Relaxed structures from a DFT study of an interstitial O2 molecule in amorphous In-Ga-Zn oxide (In:Ga:Zn = 1:3:2)

They can include metastable forms and reference structures, such as a clean host or a free molecule. Learned potentials proposed many of the starting structures, and made any amorphous part.

A periodic cell (Ga36In12O98Zn24, net moment 2 μB), relaxed in r2SCAN:
170
Lattice="12.9295 0 0 0 12.9295 0 0 0 12.9295" pbc="T T T"
Ga 4.022 6.657 0.094
O 1.782 11.466 0.106
Ga 1.024 7.823 0.164
O 6.782 1.911 0.413
O 2.126 1.943 0.532
Ga 3.926 1.953 0.607
O 5.538 7.566 0.609
O 4.673 10.458 0.759
O 4.316 0.165 0.916
In 8.335 3.399 0.878
O 6.21 4.97 1.002
O 0.323 6.439 1.123
Ga 7.239 6.576 1.117
In 11.205 6.144 1.358
Ga 10.999 9.773 1.412
O 3.284 5.705 1.482
O 1.559 8.833 1.65
O 10.315 12.58 1.632
O 0.256 0.645 1.698
Ga 1.331 10.668 1.72
O 7.251 12.171 1.676
O 8.784 5.158 1.908
Ga 6.84 1.038 2.037
O 12.41 10.832 2.032
O 4.357 2.982 2.09
Ga 4.75 4.773 2.128
O 10.75 8.021 2.103
O 9.291 10.02 2.136
Ga 1.335 2.03 2.199
Zn 1.437 5.298 2.247
O 8.32 2.021 2.545
In 4.98 11.663 2.504
Ga 8.893 11.741 2.461
O 7.419 7.672 2.592
Ga 11.898 12.711 2.628
O 0.64 3.614 2.679
O 2.67 11.447 2.79
Ga 9.086 8.347 3.101
O 11.261 5.171 3.185
Ga 2.215 8.092 3.262
O 5.629 0.677 3.406
O 3.981 8.451 3.484
O 5.245 5.608 3.643
Zn 5.657 7.573 3.555
O 11.21 1.332 3.683
O 2.291 1.387 3.704
Zn 11.93 3.37 3.744
Ga 9.304 5.013 3.681
Zn 4.097 2.019 3.78
O 1.614 6.452 3.862
Ga 9.368 1.541 4.035
Ga 1.869 12.541 4.036
O 9.111 12.463 4.122
O 9.506 6.806 4.29
O 5.469 10.749 4.276
O 0.019 12.443 4.268
O 1.635 9.411 4.421
O 9.841 3.443 4.554
Zn 11.503 6.513 4.603
O 8.943 9.405 4.675
In 3.639 9.971 5.002
Zn 7.005 9.871 5.112
O 7.865 4.931 5.17
Zn 6.27 1.133 5.291
O 4.993 2.687 5.322
In 5.814 4.551 5.277
O 6.451 7.984 5.338
Ga 12.12 0.79 5.417
O 8.102 1.682 5.43
O 2.791 11.959 5.534
O 12.448 2.69 5.575
Ga 1.499 5.853 5.607
Zn 8.019 6.894 5.612
O 12.635 5.362 5.765
O 11.658 8.09 5.762
Zn 0.431 9.058 5.788
Ga 9.441 11.786 5.837
Ga 8.501 3.357 6.114
Ga 10.005 8.884 6.1
O 2.396 4.366 6.161
O 10.581 0.269 6.299
O 7.72 11.251 6.318
In 1.353 2.609 6.731
O 0.593 0.613 6.752
Ga 11.615 3.962 6.764
O 1.276 7.315 6.8
Zn 5.197 7.615 6.833
O 3.856 8.963 6.782
O 10.458 10.521 6.765
O 5.085 5.609 6.866
Ga 1.547 11.965 6.915
O 5.909 0.531 7.128
O 8.981 7.74 7.099
O 0.507 10.493 7.077
O 9.934 3.077 7.312
O 7.132 3.569 7.446
Zn 3.904 4.034 7.373
O 10.7 5.489 7.359
In 12.256 6.821 7.585
Zn 4.033 0.499 7.659
Zn 9.912 1.226 7.83
O 3.1 2.218 7.809
Ga 7.008 12.07 7.762
Zn 2.479 8.344 7.963
O 12.893 3.466 8.098
O 2.737 12.131 8.3
Zn 6.373 5.261 8.428
O 6.274 7.601 8.444
In 11.83 10.498 8.418
Zn 6.413 2.081 8.474
O 8.479 12.881 8.518
Zn 9.504 4.641 8.553
Ga 8.137 7.625 8.709
O 12.045 8.481 8.816
O 5.939 11.115 8.925
O 4.841 4.203 9.177
O 8.122 5.824 9.281
O 3.247 7.047 9.392
O 4.801 0.963 9.54
O 10.7 0.952 9.582
O 12.722 6.015 9.604
Zn 6.149 9.232 9.563
O 2.252 9.502 9.579
Ga 0.392 4.291 9.697
Ga 2.04 11.336 9.826
O 0.204 11.596 9.844
O 2.243 4.13 9.851
O 8.081 9.029 9.856
Ga 3.639 5.38 9.975
O 10.484 10.918 9.951
Ga 9.506 12.456 10.012
In 3.183 2.232 10.063
Ga 5.055 12.146 10.136
In 12.657 0.907 10.193
O 7.184 1.951 10.232
O 10.012 3.982 10.295
Ga 12.041 7.576 10.454
Ga 3.257 8.425 10.644
O 1.721 0.894 10.695
O 10.238 7.403 10.727
Zn 8.768 2.616 10.885
O 12.667 3.038 10.936
O 3.509 11.602 10.966
O 4.942 9.054 11.065
In 9.091 5.74 11.305
Zn 11.845 11.039 11.451
Ga 6.151 1.424 11.628
O 4.436 5.526 11.629
Ga 11.152 3.578 11.746
In 9.074 8.941 11.684
O 5.967 12.533 11.68
O 8.922 12.751 11.714
O 0.004 8.455 11.76
O 4.6 2.528 11.87
O 7.764 4.163 11.905
O 12.113 0.001 12.035
Zn 5.856 4.324 12.025
O 1.221 5.262 11.966
O 2.722 7.735 12.287
O 9.957 2.425 12.622
O 10.818 5.16 12.57
O 7.395 9.89 12.553
O 10.689 9.965 12.567
Zn 7.522 11.777 12.596
O 1.601 4.356 12.669
O 8.317 7.112 12.668
Zn 1.015 0.389 12.767
Zn 10.399 0.491 12.833
Ga 5.719 9.229 12.76
Ga 3.608 11.695 12.809

A periodic cell (Ga36In12O98Zn24, net moment 2 μB), relaxed in HSE06:
170
Lattice="12.9295 0 0 0 12.9295 0 0 0 12.9295" pbc="T T T"
Ga 4.034 6.651 0.095
O 1.792 11.474 0.116
Ga 1.05 7.83 0.162
O 6.78 1.911 0.42
O 2.128 1.939 0.554
Ga 3.922 1.949 0.613
O 5.529 7.578 0.616
O 4.685 10.472 0.759
O 4.318 0.163 0.915
In 8.351 3.376 0.878
O 6.155 4.998 0.982
O 0.348 6.445 1.12
Ga 7.231 6.557 1.125
In 11.253 6.165 1.347
Ga 10.998 9.779 1.405
O 3.273 5.698 1.469
O 10.324 12.577 1.638
O 0.244 0.663 1.702
O 1.563 8.837 1.652
Ga 1.333 10.67 1.719
O 7.269 12.169 1.674
O 8.687 5.124 1.927
Ga 6.846 1.024 2.035
O 12.414 10.83 2.024
O 4.354 2.983 2.087
Ga 4.729 4.774 2.124
O 10.736 8.021 2.072
Ga 1.334 2.03 2.213
O 9.307 10.028 2.153
Zn 1.442 5.3 2.265
O 8.33 1.998 2.533
In 4.965 11.663 2.506
Ga 8.903 11.746 2.466
O 7.42 7.676 2.579
Ga 11.903 12.714 2.629
O 0.645 3.612 2.694
O 2.664 11.452 2.788
Ga 9.083 8.347 3.091
O 11.234 5.176 3.152
Ga 2.212 8.099 3.266
O 5.636 0.668 3.4
Zn 5.652 7.58 3.545
O 3.972 8.457 3.486
O 5.239 5.611 3.629
O 11.21 1.332 3.691
O 2.301 1.377 3.701
Zn 11.924 3.383 3.746
Ga 9.286 5.011 3.663
Zn 4.109 2.013 3.771
O 1.624 6.459 3.872
Ga 9.372 1.543 4.03
Ga 1.87 12.538 4.04
O 9.118 12.461 4.127
O 9.498 6.799 4.272
O 5.451 10.746 4.266
O 0.021 12.449 4.259
O 1.634 9.406 4.428
O 9.834 3.451 4.536
Zn 11.475 6.504 4.607
O 8.937 9.387 4.673
In 3.634 9.96 5.003
Zn 7.003 9.883 5.111
In 5.818 4.566 5.248
O 7.86 4.928 5.178
Zn 6.279 1.148 5.295
O 5.015 2.706 5.3
O 6.451 7.99 5.326
Ga 12.125 0.797 5.41
O 8.112 1.691 5.422
O 2.78 11.937 5.531
O 12.45 2.693 5.578
Ga 1.478 5.853 5.608
Zn 8.021 6.905 5.599
O 12.619 5.36 5.742
O 11.648 8.089 5.767
Zn 0.417 9.066 5.787
Ga 9.45 11.792 5.842
Ga 8.509 3.361 6.109
Ga 9.999 8.887 6.1
O 2.38 4.373 6.167
O 10.597 0.264 6.3
O 7.729 11.26 6.324
O 0.615 0.622 6.722
In 1.353 2.615 6.731
Ga 11.626 3.969 6.766
O 1.254 7.306 6.807
Zn 5.215 7.615 6.829
O 3.845 8.936 6.761
O 10.457 10.518 6.763
O 5.114 5.596 6.852
Ga 1.544 11.967 6.912
O 5.913 0.533 7.133
O 8.979 7.74 7.096
O 0.492 10.506 7.075
O 9.95 3.089 7.297
Zn 3.902 4.045 7.363
O 10.727 5.491 7.384
O 7.177 3.556 7.474
In 12.251 6.835 7.595
Zn 4.031 0.504 7.667
Zn 9.938 1.237 7.823
O 3.095 2.223 7.801
Ga 7.018 12.08 7.765
Zn 2.491 8.316 7.963
O 12.908 3.48 8.087
O 2.732 12.126 8.295
Zn 6.387 5.229 8.418
O 6.281 7.634 8.439
In 11.832 10.493 8.417
Zn 6.439 2.064 8.48
O 8.483 12.903 8.518
Zn 9.508 4.643 8.557
Ga 8.13 7.623 8.703
O 12.024 8.48 8.829
O 5.958 11.134 8.938
O 4.831 4.213 9.164
O 8.122 5.832 9.284
O 3.255 7.039 9.398
O 4.785 0.962 9.542
O 10.726 0.948 9.57
O 12.735 6.02 9.606
Zn 6.18 9.249 9.58
O 2.268 9.486 9.577
Ga 0.394 4.294 9.689
Ga 2.046 11.31 9.812
O 0.219 11.594 9.84
O 2.243 4.125 9.857
O 8.109 9.008 9.869
O 10.499 10.943 9.927
Ga 3.638 5.374 9.979
Ga 9.518 12.471 10.001
In 3.177 2.233 10.05
Ga 5.049 12.152 10.14
In 12.66 0.901 10.209
O 7.17 1.95 10.253
O 9.989 3.993 10.311
Ga 12.044 7.572 10.463
Ga 3.277 8.418 10.643
O 1.709 0.936 10.698
O 10.257 7.38 10.787
Zn 8.745 2.63 10.907
O 12.641 3.057 10.922
O 3.502 11.609 10.963
O 4.95 9.062 11.068
In 9.076 5.736 11.317
Zn 11.832 11.041 11.441
Ga 6.141 1.421 11.643
O 4.434 5.528 11.624
Ga 11.136 3.585 11.748
In 9.067 8.911 11.706
O 5.962 12.535 11.68
O 8.932 12.739 11.703
O 0.013 8.438 11.768
O 4.593 2.519 11.876
O 7.759 4.163 11.93
Zn 5.842 4.311 12.041
O 1.255 5.251 11.971
O 12.115 12.927 12.035
O 2.739 7.737 12.286
O 7.395 9.885 12.545
O 9.954 2.418 12.62
O 10.775 5.131 12.622
O 10.68 9.955 12.562
Zn 7.523 11.771 12.588
O 1.531 4.324 12.662
O 8.287 7.098 12.663
Zn 1.014 0.391 12.782
Zn 10.396 0.483 12.834
Ga 5.72 9.23 12.766
Ga 3.613 11.696 12.807

A periodic cell (Ga36In12O98Zn24, charge -1, net moment 1 μB), relaxed in r2SCAN:
170
Lattice="12.9295 0 0 0 12.9295 0 0 0 12.9295" pbc="T T T"
Ga 4.001 6.609 0.043
Ga 1.037 7.963 0.019
O 1.806 11.471 0.119
O 0.428 4.136 0.203
O 6.823 1.922 0.483
O 12.493 3.171 0.534
O 2.119 2.004 0.596
Ga 3.914 1.963 0.662
O 5.437 7.574 0.68
In 8.513 3.356 0.84
O 4.691 10.479 0.767
O 6 5.03 0.946
O 0.261 6.551 0.868
O 4.296 0.171 0.951
In 11.199 6.196 1.226
Ga 7.17 6.489 1.179
O 3.161 5.645 1.368
Ga 10.999 9.78 1.474
O 1.593 8.851 1.562
Ga 1.353 10.681 1.735
O 7.26 12.18 1.714
O 10.351 12.529 1.664
O 0.391 0.545 1.819
O 8.444 5.058 2.045
Zn 1.289 5.221 1.973
Ga 6.897 1.065 2.099
Ga 4.613 4.782 2.119
O 10.738 8.006 2.131
O 12.434 10.804 2.08
O 4.354 2.971 2.155
O 9.277 10.01 2.174
Ga 1.31 2.078 2.262
In 5.002 11.693 2.51
Ga 8.903 11.739 2.496
O 8.419 1.993 2.559
O 7.381 7.688 2.582
Ga 11.924 12.692 2.668
O 2.698 11.421 2.821
O 0.796 3.639 2.992
O 11.196 5.168 3.051
Ga 9.053 8.324 3.111
Ga 2.156 8.042 3.184
O 3.915 8.409 3.444
O 5.666 0.703 3.455
Zn 5.621 7.612 3.516
O 5.138 5.647 3.613
O 11.244 1.319 3.704
Ga 9.278 4.981 3.673
O 1.461 6.427 3.715
O 2.309 1.374 3.761
Zn 4.097 2.025 3.848
Zn 11.95 3.428 3.778
Ga 1.86 12.539 4.03
Ga 9.415 1.541 4.075
O 5.458 10.694 4.242
O 9.124 12.456 4.157
O 9.475 6.77 4.28
O 1.576 9.374 4.339
O 0.016 12.396 4.326
Zn 11.491 6.519 4.491
O 9.888 3.466 4.599
O 8.924 9.364 4.695
In 3.585 9.945 4.923
Zn 6.987 9.844 5.118
In 5.805 4.605 5.198
O 7.858 4.896 5.239
Zn 6.288 1.16 5.339
O 6.432 7.949 5.319
Ga 12.131 0.766 5.45
O 8.125 1.694 5.448
O 5.004 2.729 5.389
Ga 1.441 5.783 5.456
O 2.775 11.915 5.523
O 12.439 2.654 5.612
O 12.569 5.322 5.649
Zn 8.008 6.877 5.615
O 11.644 8.052 5.734
Zn 0.406 9.028 5.732
Ga 9.439 11.772 5.87
O 2.417 4.362 6.071
Ga 10.007 8.851 6.109
Ga 8.515 3.345 6.184
O 10.582 0.255 6.322
O 7.707 11.227 6.322
In 1.362 2.615 6.7
O 1.262 7.246 6.713
O 3.835 8.915 6.691
O 0.604 0.594 6.791
Ga 11.621 3.961 6.755
Zn 5.206 7.603 6.848
O 10.463 10.493 6.766
O 5.169 5.576 6.887
Ga 1.551 11.937 6.912
O 8.973 7.71 7.101
O 0.53 10.438 7.058
O 5.91 0.508 7.151
Zn 3.942 3.985 7.283
O 9.975 3.05 7.356
O 10.729 5.475 7.417
O 7.207 3.479 7.57
In 12.3 6.776 7.574
Zn 4.022 0.513 7.684
O 3.073 2.228 7.827
Ga 7.022 12.053 7.777
Zn 9.946 1.195 7.884
Zn 2.483 8.277 7.876
O 0.072 3.645 8.03
O 2.763 12.104 8.281
Zn 6.407 5.123 8.44
O 6.278 7.699 8.445
In 11.862 10.469 8.402
O 8.535 12.789 8.516
Zn 6.395 2.028 8.557
Zn 9.583 4.597 8.643
Ga 8.111 7.582 8.698
O 11.928 8.426 8.786
O 6.002 11.124 9
O 4.791 4.126 9.145
O 8.127 5.794 9.292
O 3.293 7.004 9.284
O 4.787 0.968 9.545
O 2.311 9.451 9.498
O 10.725 0.836 9.61
Ga 0.381 4.293 9.742
O 12.805 6.061 9.671
Zn 6.253 9.257 9.651
Ga 2.095 11.271 9.795
O 0.272 11.561 9.808
Ga 3.627 5.35 9.946
O 8.183 8.912 9.935
O 10.576 10.824 9.976
Ga 9.549 12.33 10.023
In 3.177 2.255 10.111
O 2.211 4.148 10.077
In 12.687 0.819 10.242
Ga 5.08 12.171 10.17
O 7.224 1.832 10.283
O 10.055 3.989 10.397
Ga 12.073 7.62 10.457
Ga 3.326 8.369 10.552
O 12.548 2.954 10.745
O 1.756 0.892 10.774
Zn 8.809 2.583 10.853
O 3.536 11.559 10.96
O 10.411 7.284 11.132
O 4.967 9.019 11.075
In 9.045 5.669 11.36
O 4.506 5.576 11.537
Zn 11.992 10.84 11.471
O 0.071 8.733 11.608
Ga 6.2 1.428 11.727
O 5.939 12.54 11.747
O 8.937 12.551 11.718
In 9.082 8.858 11.813
O 4.62 2.509 11.92
Ga 11.232 3.433 11.942
O 7.718 4.087 11.918
Zn 5.826 4.293 12.046
O 12.176 12.793 12.075
O 2.696 7.658 12.156
O 9.904 2.212 12.54
O 7.369 9.837 12.578
O 10.684 9.938 12.634
Zn 7.486 11.723 12.636
O 8.226 7.042 12.708
Zn 10.418 0.313 12.799
Zn 1.041 0.415 12.823
Ga 5.687 9.191 12.8
Ga 3.626 11.704 12.808
O 10.402 4.847 12.877

A periodic cell (Ga36In12O98Zn24, charge -1, net moment 1 μB), relaxed in HSE06:
170
Lattice="12.9295 0 0 0 12.9295 0 0 0 12.9295" pbc="T T T"
Ga 4.018 6.614 0.065
Ga 1.045 7.902 0.059
O 1.802 11.465 0.121
O 0.525 4.109 0.174
O 6.805 1.902 0.473
O 12.517 3.252 0.506
O 2.134 1.963 0.603
Ga 3.922 1.945 0.654
O 5.464 7.577 0.663
O 4.693 10.473 0.761
O 4.31 0.153 0.938
In 8.443 3.341 0.862
O 6.046 5.027 0.963
O 0.301 6.51 0.952
Ga 7.192 6.508 1.154
In 11.245 6.171 1.291
O 3.21 5.637 1.391
Ga 10.994 9.764 1.449
O 1.587 8.834 1.584
Ga 1.342 10.661 1.724
O 7.278 12.162 1.701
O 10.348 12.539 1.663
O 0.356 0.561 1.799
O 8.512 5.055 2.011
Zn 1.35 5.197 2.02
Ga 6.882 1.027 2.084
O 4.374 2.961 2.133
Ga 4.657 4.766 2.126
O 10.728 7.997 2.106
O 12.424 10.794 2.056
O 9.299 10.01 2.187
Ga 1.321 2.05 2.26
In 4.976 11.668 2.51
Ga 8.912 11.735 2.492
O 8.385 1.974 2.558
O 7.399 7.671 2.578
Ga 11.919 12.689 2.661
O 2.681 11.41 2.805
O 0.805 3.607 2.987
O 11.205 5.155 3.092
Ga 9.063 8.319 3.106
Ga 2.166 8.038 3.204
O 5.661 0.662 3.438
Zn 5.628 7.581 3.527
O 3.925 8.399 3.458
O 5.176 5.612 3.625
O 2.325 1.337 3.735
O 11.236 1.313 3.71
Ga 9.277 4.973 3.669
Zn 4.109 1.998 3.814
Zn 11.962 3.412 3.784
O 1.517 6.413 3.75
Ga 1.86 12.514 4.03
Ga 9.405 1.536 4.064
O 5.441 10.686 4.238
O 9.129 12.446 4.154
O 9.479 6.76 4.274
O 0.014 12.398 4.305
O 1.59 9.356 4.366
Zn 11.471 6.5 4.548
O 9.86 3.449 4.581
O 8.924 9.347 4.695
In 3.594 9.919 4.942
Zn 6.989 9.851 5.114
In 5.811 4.572 5.218
O 7.853 4.894 5.227
Zn 6.293 1.151 5.332
O 5.019 2.707 5.343
O 6.439 7.954 5.315
Ga 12.132 0.767 5.437
O 8.13 1.681 5.448
Ga 1.445 5.791 5.486
O 2.767 11.881 5.516
O 12.433 2.655 5.623
Zn 8.013 6.88 5.609
O 12.579 5.32 5.672
O 11.639 8.057 5.755
Zn 0.401 9.039 5.75
Ga 9.445 11.772 5.868
O 2.399 4.359 6.101
Ga 10 8.853 6.117
Ga 8.515 3.342 6.166
O 10.596 0.243 6.321
O 7.713 11.236 6.323
O 0.631 0.602 6.743
In 1.357 2.615 6.713
O 1.256 7.245 6.739
O 3.83 8.897 6.702
Ga 11.632 3.963 6.774
Zn 5.217 7.596 6.837
O 10.454 10.491 6.772
O 5.16 5.569 6.87
Ga 1.552 11.938 6.907
O 8.969 7.71 7.105
O 0.504 10.467 7.059
O 5.904 0.507 7.155
O 9.968 3.071 7.344
Zn 3.908 4.027 7.324
O 10.753 5.481 7.429
O 7.19 3.482 7.535
In 12.302 6.789 7.594
Zn 4.016 0.526 7.7
O 3.066 2.239 7.839
Ga 7.017 12.055 7.774
Zn 9.949 1.208 7.859
Zn 2.491 8.266 7.905
O 0.072 3.622 8.042
O 2.747 12.11 8.286
Zn 6.402 5.128 8.434
O 6.275 7.687 8.439
In 11.854 10.47 8.41
Zn 6.425 2.016 8.54
O 8.507 12.826 8.522
Zn 9.587 4.619 8.644
Ga 8.107 7.589 8.705
O 11.986 8.443 8.795
O 5.977 11.133 8.982
O 4.78 4.167 9.153
O 8.118 5.8 9.285
O 3.269 7.005 9.332
O 2.307 9.458 9.522
O 10.743 0.835 9.572
O 4.775 0.971 9.558
Zn 6.22 9.257 9.624
Ga 0.384 4.291 9.745
O 12.793 6.048 9.668
Ga 2.076 11.275 9.799
O 0.255 11.564 9.824
O 8.147 8.948 9.906
Ga 3.618 5.356 9.984
O 10.55 10.854 9.952
Ga 9.542 12.37 10.008
In 3.164 2.25 10.11
O 2.211 4.141 10.082
In 12.673 0.846 10.247
Ga 5.063 12.169 10.164
O 7.208 1.881 10.29
O 10.034 3.996 10.396
Ga 12.056 7.601 10.458
Ga 3.307 8.377 10.585
O 12.524 2.97 10.739
O 1.732 0.913 10.755
Zn 8.788 2.619 10.894
O 10.325 7.328 10.952
O 3.52 11.578 10.963
O 4.955 9.03 11.075
In 9.056 5.688 11.353
Zn 11.914 10.913 11.463
O 4.501 5.568 11.567
Ga 6.18 1.422 11.707
O 0.047 8.621 11.665
O 5.953 12.537 11.719
O 8.947 12.601 11.708
In 9.065 8.865 11.764
O 4.613 2.504 11.917
Ga 11.232 3.489 11.942
O 7.728 4.113 11.945
Zn 5.828 4.292 12.06
O 12.147 12.837 12.067
O 2.711 7.66 12.193
O 9.904 2.289 12.588
O 7.375 9.847 12.56
O 10.67 9.922 12.61
Zn 7.503 11.732 12.615
O 8.224 7.061 12.675
Zn 1.029 0.403 12.822
Zn 10.402 0.379 12.819
O 10.51 4.988 12.785
Ga 5.698 9.198 12.786
Ga 3.617 11.691 12.81

A periodic cell (Ga36In12O98Zn24, charge -2), relaxed in r2SCAN:
170
Lattice="12.9295 0 0 0 12.9295 0 0 0 12.9295" pbc="T T T"
Ga 4.056 6.629 0.111
Ga 1.069 7.814 0.099
O 1.812 11.477 0.186
O 6.836 1.913 0.524
O 2.12 2.131 0.504
Ga 3.912 2.003 0.672
O 5.479 7.608 0.731
O 4.674 10.511 0.811
In 8.476 3.335 0.876
O 0.396 6.276 0.852
O 4.268 0.21 0.97
O 6.061 5.058 0.998
Ga 7.219 6.519 1.213
In 11.323 6.163 1.365
Ga 11.018 9.774 1.423
O 3.243 5.673 1.464
O 0.224 0.698 1.631
O 1.561 8.77 1.625
O 10.331 12.522 1.662
Ga 1.379 10.635 1.795
O 7.27 12.172 1.752
O 8.554 5.077 2.032
O 12.448 10.809 1.977
Ga 6.918 1.046 2.148
O 10.792 8.01 2.117
Ga 1.326 2.045 2.164
O 4.396 2.999 2.158
Ga 4.704 4.794 2.193
Zn 1.435 5.23 2.161
O 9.317 9.996 2.183
Ga 8.909 11.719 2.52
O 8.437 1.987 2.596
O 7.42 7.684 2.633
In 4.9 11.732 2.575
Ga 11.933 12.703 2.6
O 0.635 3.604 2.744
O 2.655 11.431 2.912
Ga 9.095 8.334 3.138
O 11.215 5.165 3.168
Ga 2.199 7.997 3.235
O 5.657 0.7 3.476
O 2.407 1.298 3.482
O 3.952 8.38 3.477
Zn 5.662 7.585 3.592
O 11.278 1.369 3.671
Ga 9.27 4.98 3.719
O 5.23 5.609 3.707
Zn 4.095 2.051 3.841
Zn 11.937 3.393 3.831
O 1.558 6.372 3.821
Ga 9.44 1.526 4.141
O 5.461 10.684 4.247
O 12.875 12.319 4.213
O 9.115 12.465 4.164
Ga 1.85 12.614 4.215
O 9.486 6.785 4.304
O 1.571 9.314 4.348
O 9.865 3.46 4.645
Zn 11.443 6.519 4.636
O 8.924 9.373 4.712
In 3.586 9.922 4.953
Zn 6.997 9.876 5.125
In 5.84 4.548 5.329
O 7.883 4.935 5.282
Ga 12.189 0.774 5.383
Zn 6.241 1.154 5.369
O 8.055 1.732 5.427
O 4.945 2.709 5.409
O 6.447 7.978 5.379
Ga 1.446 5.809 5.595
O 2.821 11.786 5.59
O 12.38 2.696 5.704
O 12.574 5.356 5.719
Zn 8.035 6.922 5.658
Zn 0.403 9.04 5.749
O 11.622 8.105 5.803
O 1.194 0.74 5.906
Ga 9.43 11.887 5.923
O 10.483 0.491 6.167
Ga 8.52 3.333 6.212
O 2.365 4.35 6.178
Ga 10.004 8.962 6.159
O 7.706 11.267 6.333
O 3.823 8.902 6.726
Ga 11.604 4.029 6.82
O 1.25 7.27 6.804
O 10.509 10.611 6.751
In 1.289 2.604 6.855
O 5.12 5.598 6.929
Zn 5.183 7.605 6.885
Ga 1.488 11.999 6.933
O 8.972 7.803 7.146
O 5.864 0.532 7.188
O 0.723 10.301 7.152
O 9.952 3.125 7.422
Zn 3.872 4.044 7.391
O 10.712 5.567 7.44
O 7.121 3.525 7.516
O 12.609 12.58 7.578
Zn 3.98 0.571 7.748
In 12.277 6.869 7.663
Ga 7.01 12.091 7.789
Zn 10.303 1.256 7.934
Zn 2.401 8.457 7.913
O 3.026 2.288 7.978
O 12.591 1.029 8.114
O 0.029 3.741 8.143
In 11.948 10.603 8.424
O 2.635 12.252 8.355
Zn 6.378 5.182 8.48
O 6.262 7.714 8.483
O 8.534 12.838 8.48
Zn 6.4 2.066 8.577
Zn 9.535 4.69 8.639
Ga 8.103 7.649 8.74
O 11.957 8.535 8.867
O 5.969 11.167 9.01
O 4.796 4.187 9.205
O 8.092 5.845 9.312
O 3.268 7.033 9.34
O 4.795 1.019 9.595
O 2.354 9.511 9.578
O 12.766 6.112 9.742
Zn 6.191 9.298 9.651
Ga 0.408 4.375 9.833
O 10.448 1.122 9.874
O 8.126 9.025 9.93
O 10.563 11.006 9.936
Ga 2.084 11.329 9.87
Ga 3.641 5.399 10.017
O 0.28 11.472 10.049
Ga 9.442 12.419 10.04
In 12.628 0.881 10.244
In 3.155 2.269 10.21
O 2.223 4.199 10.183
Ga 5.091 12.224 10.206
O 7.242 1.958 10.305
O 10.024 4.03 10.376
Ga 12.013 7.662 10.515
Ga 3.329 8.381 10.606
Zn 9.021 2.341 10.733
O 1.721 0.908 10.85
O 10.264 7.346 10.937
O 12.663 3.08 11.006
O 3.552 11.618 11
O 4.968 9.043 11.127
In 9.025 5.692 11.387
Zn 11.905 10.951 11.487
O 4.544 5.602 11.602
Ga 6.242 1.483 11.739
Ga 11.144 3.567 11.827
O 12.926 8.57 11.8
In 9.032 8.892 11.796
O 5.965 12.595 11.767
O 8.875 12.664 11.762
O 4.654 2.554 11.949
O 7.756 4.127 11.986
Zn 5.873 4.325 12.076
O 12.106 12.889 12.056
O 2.736 7.655 12.223
O 9.998 2.324 12.633
O 7.363 9.878 12.626
O 10.642 9.972 12.592
O 8.24 7.083 12.729
Zn 7.475 11.763 12.696
Zn 1.043 0.407 12.757
Zn 10.394 0.387 12.839
O 10.607 4.995 12.82
Ga 5.684 9.232 12.849
Ga 3.615 11.734 12.843
